Relaxed surfaces of Fe2AsSe3 (Pm)

Miller indices refer to the conventional cell with roughly a = 4.9 Å, b = 3.4 Å, c = 5.8 Å, beta = 90.3°. A slab's termination, or an adsorbate's site, needn't be the most stable one. Unless it was free, the lattice is the bulk crystal's, which may come from another functional.

A (110) slab (8 As, 16 Fe and 24 Se atoms), relaxed in r2SCAN with the first 24 atoms held:
48
Lattice="5.9868 0 0 0.1347 11.6265 0 0 0 23.8578" pbc="T T F"
As 5.232 3.698 9.933
Se 2.222 5.04 9.909
As 5.3 9.512 9.933
Se 2.289 10.853 9.909
Fe 3.038 2.9 10.514
Fe 0.075 5.802 10.512
Fe 3.105 8.713 10.514
Fe 0.142 11.615 10.512
Se 3.84 0.755 11.11
Se 0.797 2.152 11.063
Se 3.907 6.568 11.11
Se 0.864 7.965 11.063
Se 0.177 5.063 12.748
Se 0.244 10.877 12.748
As 3.188 3.722 12.772
As 3.255 9.535 12.772
Fe 3.95 0.012 13.351
Fe 0.993 2.923 13.353
Fe 4.017 5.826 13.351
Fe 1.06 8.737 13.353
Se 1.795 0.778 13.949
Se 4.739 2.176 13.902
Se 1.862 6.592 13.949
Se 4.806 7.989 13.902
Se 4.055 4.95 7.029
Se 4.122 10.763 7.029
As 0.987 3.667 7.093
As 1.054 9.48 7.093
Fe 1.932 5.719 7.737
Fe 2 11.533 7.737
Fe 4.865 2.957 7.806
Fe 4.932 8.77 7.806
Se 5.672 0.764 8.139
Se 2.661 2.137 8.06
Se 5.74 6.577 8.139
Se 2.728 7.95 8.06
As 1.271 3.708 15.718
Se 4.223 5.101 15.739
As 1.338 9.522 15.718
Se 4.29 10.914 15.739
Fe 1.957 0.144 16.209
Fe 5.013 2.864 16.186
Fe 2.024 5.957 16.209
Fe 5.08 8.677 16.186
Se 5.802 0.822 16.966
Se 2.769 2.259 16.998
Se 5.869 6.635 16.966
Se 2.836 8.072 16.998

A (001) slab (2 As, 4 Fe and 6 Se atoms, net moment 3.8 μB), relaxed in r2SCAN with the first 6 atoms held:
12
Lattice="3.4986 0 0 0 4.8582 0 0 0 24.3685" pbc="T T F"
Se 1.749 1.395 9.967
Fe 0 0.009 10.724
Se 1.749 3.472 11.485
Se 0 0.982 12.883
Fe 1.749 2.484 13.635
As 0 3.928 14.439
Se 0 1.012 6.833
Fe 1.749 2.416 7.791
As 0 3.986 8.481
Se 1.749 1.604 15.864
Fe 0 0.126 16.546
Se 1.749 3.763 17.555
